Relaxed structures from a DFT study of a free-standing (110) film of 8 cation layers cut from monoclinic (P21/c) ZrO2; with 5 H2O taken up on each face per 39 Å² cell

They can include metastable forms, forms that only their symmetry keeps from distorting, and reference structures, such as a clean host or a free molecule. Many lattices were held, and may come from another functional. Learned potentials proposed many of the starting structures, and made any amorphous part.

A film (20 H, 42 O and 16 Zr atoms), relaxed in r2SCAN+rVV10:
78
Lattice="5.2913 0 0 -0.8144 7.2829 0 0 0 35.2" pbc="T T F"
H 4.328 1.743 6.996
O 3.785 1.021 7.322
H 2.967 1.429 7.674
H 4.462 0.245 8.697
O 1.61 1.814 8.707
H 0.365 4.74 8.882
H 0.995 1.115 9.012
H 1.198 2.671 8.968
H 3.596 5.528 9.465
O 4.086 7.123 9.483
O 0.784 4.289 9.623
H 2.386 4.439 9.602
O 3.389 4.552 9.609
H 2.655 1.961 10.128
H 1.495 6.081 10.42
O 3.206 2.109 10.936
O 1.793 6.648 11.147
O 0.469 1.991 11.272
Zr 4.687 3.78 11.255
Zr 4.593 0.314 11.469
O 4.545 5.758 11.872
O 1.158 4.115 12.424
Zr 1.938 2.222 12.791
O 3.767 3.341 13.093
Zr 1.065 6.055 13.06
O 3.315 0.475 13.23
O 0.675 0.516 13.282
O -0.274 5.498 14.724
O 2.374 5.588 14.665
O 1.881 2.713 14.788
Zr 4.599 0.018 14.921
Zr 3.716 3.828 15.094
O 4.535 1.989 15.49
O 1.118 0.291 16.093
Zr 1.135 5.721 16.464
Zr 1.072 2.271 16.648
O 2.952 6.872 16.768
O 2.492 3.987 16.906
O -0.159 4.053 16.855
O 2.365 1.82 18.308
O 5.015 1.755 18.358
O 1.09 6.218 18.445
Zr 3.784 3.536 18.566
Zr 3.721 0.086 18.748
O 3.74 5.517 19.12
O 0.322 3.819 19.722
Zr 1.141 1.979 20.12
Zr 0.26 5.789 20.291
O 2.977 3.094 20.426
O 2.483 0.219 20.548
O 5.131 0.309 20.489
O 4.185 5.291 21.93
O 1.546 5.332 21.982
O 1.093 2.467 22.12
Zr 2.98 7.037 22.153
Zr 2.921 3.586 22.423
O 3.701 1.693 22.789
O 0.316 0.051 23.339
Zr 0.267 5.496 23.743
O 4.392 3.818 23.941
Zr 0.174 2.029 23.958
O 2.255 6.442 24.066
O 1.655 3.7 24.276
H 2.553 7.01 24.792
H 2.205 3.846 25.085
O 1.473 1.255 25.603
H 2.476 1.367 25.61
O 4.078 1.517 25.589
H 1.264 0.279 25.746
O -0.042 5.971 25.728
H 3.662 3.133 26.244
H 3.862 4.688 26.201
H 4.497 1.065 26.329
O 3.249 3.989 26.506
H 0.393 5.561 26.513
H 1.883 4.371 27.535
O 1.062 4.774 27.883
H 0.52 4.049 28.204

A film (20 H, 42 O and 16 Zr atoms), relaxed in r2SCAN+rVV10:
78
Lattice="5.2913 0 0 -0.8144 7.2829 0 0 0 34.4" pbc="T T F"
H 2.003 1.792 7.042
H 3.58 2.053 6.997
O 0.294 2.144 7.135
O 2.872 1.553 7.434
H 0.18 1.368 7.724
H 0.474 2.9 7.735
H 3.966 0.171 8.031
H 0.369 4.97 8.039
O 3.917 7.14 8.546
H 3.556 5.519 8.57
O 0.767 4.419 8.723
H 2.365 4.424 8.701
O 3.37 4.542 8.722
H 2.87 1.986 9.134
H 1.522 6.077 9.547
O 3.239 2.141 10.038
O 0.509 2.013 10.311
Zr 4.709 3.805 10.342
O 1.803 6.675 10.259
Zr 4.609 0.345 10.577
O 4.562 5.793 10.956
O 1.168 4.139 11.524
Zr 1.956 2.253 11.857
O 3.785 3.373 12.177
Zr 1.078 6.085 12.156
O 3.336 0.51 12.322
O 0.692 0.558 12.368
O -0.261 5.534 13.813
O 2.389 5.621 13.756
O 1.903 2.739 13.87
Zr 4.615 0.053 14.016
Zr 3.73 3.859 14.178
O 4.555 2.023 14.579
O 1.135 0.323 15.182
Zr 1.153 5.753 15.555
Zr 1.093 2.306 15.729
O -0.139 4.085 15.941
O 2.969 6.907 15.858
O 2.51 4.02 15.992
O 5.035 1.787 17.446
O 2.385 1.854 17.393
O 1.11 6.25 17.535
Zr 3.805 3.568 17.651
Zr 3.74 0.121 17.839
O 3.759 5.549 18.206
O 0.34 3.851 18.811
Zr 1.161 2.013 19.205
Zr 0.277 5.821 19.38
O 2.995 3.128 19.511
O 2.503 0.252 19.637
O 5.15 0.342 19.578
O 4.203 5.324 21.018
O 1.563 5.365 21.072
O 1.112 2.497 21.207
Zr 2.998 7.068 21.242
Zr 2.939 3.618 21.509
O 3.72 1.725 21.876
O 0.333 0.081 22.432
Zr 0.286 5.526 22.834
Zr 0.191 2.061 23.046
O 4.409 3.849 23.026
O 2.272 6.474 23.157
O 1.673 3.731 23.363
H 2.57 7.043 23.882
H 2.225 3.882 24.171
O 1.49 1.289 24.694
H 2.493 1.402 24.701
O 4.094 1.553 24.678
H 1.283 0.314 24.836
O -0.019 5.992 24.823
H 3.679 3.177 25.335
H 3.89 4.73 25.283
H 4.515 1.107 25.421
O 3.266 4.037 25.583
H 0.431 5.61 25.612
H 1.947 4.467 26.646
O 1.149 4.904 27.011
H 0.616 4.208 27.403

A film (20 H, 42 O and 16 Zr atoms), relaxed in r2SCAN+rVV10:
78
Lattice="5.2913 0 0 -0.8144 7.2829 0 0 0 36.1" pbc="T T F"
H 2.843 3.59 7.003
O 2.363 3.478 7.826
H 2 1.814 8.55
H 2.958 3.822 8.545
O 2.072 1.076 9.181
H 0.759 4.349 9.182
H 4.064 0.248 9.357
H 1.164 0.746 9.364
H 3.738 5.379 9.872
O 4.004 7.236 9.887
O 3.548 4.425 10.028
O 0.959 4.45 10.12
H 1.967 4.353 10.192
H 2.686 1.839 10.602
H 1.526 6.206 10.82
O 3.201 2.097 11.413
O 1.824 6.678 11.609
O 0.485 2.017 11.691
Zr 4.673 3.785 11.711
Zr 4.605 0.34 11.925
O 4.577 5.784 12.285
O 1.174 4.134 12.865
Zr 1.94 2.239 13.223
O 3.773 3.372 13.528
Zr 1.076 6.07 13.501
O 0.685 0.54 13.722
O 3.329 0.491 13.689
O 2.385 5.603 15.112
O 1.902 2.729 15.233
O -0.264 5.519 15.162
Zr 4.609 0.037 15.369
Zr 3.726 3.849 15.542
O 4.555 2.013 15.928
O 1.129 0.31 16.54
Zr 1.15 5.743 16.907
Zr 1.087 2.293 17.087
O 2.962 6.899 17.212
O -0.144 4.075 17.297
O 2.507 4.009 17.351
O 2.378 1.842 18.75
O 5.03 1.776 18.804
O 1.11 6.234 18.89
Zr 3.799 3.557 19.013
Zr 3.737 0.108 19.195
O 3.758 5.541 19.561
O 0.331 3.838 20.173
Zr 1.16 2.003 20.56
Zr 0.277 5.813 20.734
O 5.15 0.331 20.939
O 2.984 3.123 20.868
O 2.501 0.248 20.989
O 4.201 5.312 22.379
O 1.556 5.36 22.413
O 1.113 2.48 22.573
Zr 2.995 7.064 22.601
Zr 2.945 3.614 22.877
O 3.712 1.718 23.235
O 0.309 0.067 23.817
Zr 0.281 5.511 24.179
Zr 0.212 2.067 24.39
O 4.4 3.835 24.41
O 2.248 6.456 24.493
O 1.685 3.754 24.688
H 2.548 6.928 25.281
H 2.201 4.01 25.499
H 2.919 1.497 25.908
O 3.926 1.4 25.979
O 1.338 1.426 26.071
H 1.148 0.471 26.227
O 0.07 5.897 26.216
H 3.724 5.099 26.742
H 0.826 5.603 26.746
H 4.128 1.498 26.917
O 2.816 4.77 26.922
H 1.922 2.024 27.554
H 2.886 4.032 27.554
O 2.516 2.366 28.275
H 2.035 2.251 29.097
